Relaxed point defects in TaRh4Zn3 (P4/mmm)

Each is one defect in a periodic cell, named by the atoms that it adds and removes. Nearby atoms may have rearranged, and its site needn't be the most stable one. Unless it was free, the lattice is the bulk crystal's, which may come from another functional.

One Zn vacancy (Rh32Ta8Zn23), relaxed in r2SCAN:
63
Lattice="0 8.5396 -6.0867 8.5396 0 -6.0867 0 -8.5396 -6.0867" pbc="T T T"
Rh 6.43 0 -16.702
Zn 6.424 -2.116 -15.217
Zn 4.276 0 -15.217
Zn 6.424 2.116 -15.217
Rh 6.43 0 -13.732
Zn 6.409 -6.409 -12.165
Zn 2.131 -2.131 -12.165
Zn 6.409 -2.131 -12.182
Ta 4.27 0 -12.173
Zn 2.131 2.131 -12.165
Zn 6.409 2.131 -12.182
Zn 6.409 6.409 -12.165
Ta 0 0 -12.139
Rh 4.269 -6.404 -10.631
Rh 2.136 -4.271 -10.631
Rh 6.404 -4.269 -10.631
Rh 0 -2.11 -10.615
Rh 4.271 -2.136 -10.631
Rh 2.11 0 -10.615
Rh 6.404 0 -10.632
Rh 0 2.11 -10.615
Rh 4.271 2.136 -10.631
Rh 2.136 4.271 -10.631
Rh 6.404 4.269 -10.631
Rh 4.269 6.404 -10.631
Zn 0 -4.264 -9.13
Zn 4.27 -4.27 -9.13
Zn 2.116 -2.116 -9.13
Zn 6.407 -2.133 -9.13
Zn 4.264 0 -9.13
Zn 2.116 2.116 -9.13
Zn 6.407 2.133 -9.13
Zn 0 4.264 -9.13
Zn 4.27 4.27 -9.13
Rh 4.269 -6.404 -7.629
Rh 2.136 -4.271 -7.629
Rh 6.404 -4.269 -7.629
Rh 0 -2.11 -7.645
Rh 4.271 -2.136 -7.629
Rh 2.11 0 -7.645
Rh 6.404 0 -7.628
Rh 0 2.11 -7.645
Rh 4.271 2.136 -7.629
Rh 2.136 4.271 -7.629
Rh 6.404 4.269 -7.629
Rh 4.269 6.404 -7.629
Ta 0 -4.27 -6.087
Ta 4.27 -4.27 -6.087
Zn 2.131 -2.131 -6.095
Ta 0 0 -6.121
Ta 4.27 0 -6.087
Zn 2.131 2.131 -6.095
Ta 0 4.27 -6.087
Ta 4.27 4.27 -6.087
Rh 0 -2.135 -4.546
Rh 2.135 0 -4.546
Rh 0 2.135 -4.546
Zn 2.133 -2.133 -3.043
Zn 0 0 -3.043
Zn 2.133 2.133 -3.043
Rh 0 -2.135 -1.541
Rh 2.135 0 -1.541
Rh 0 2.135 -1.541
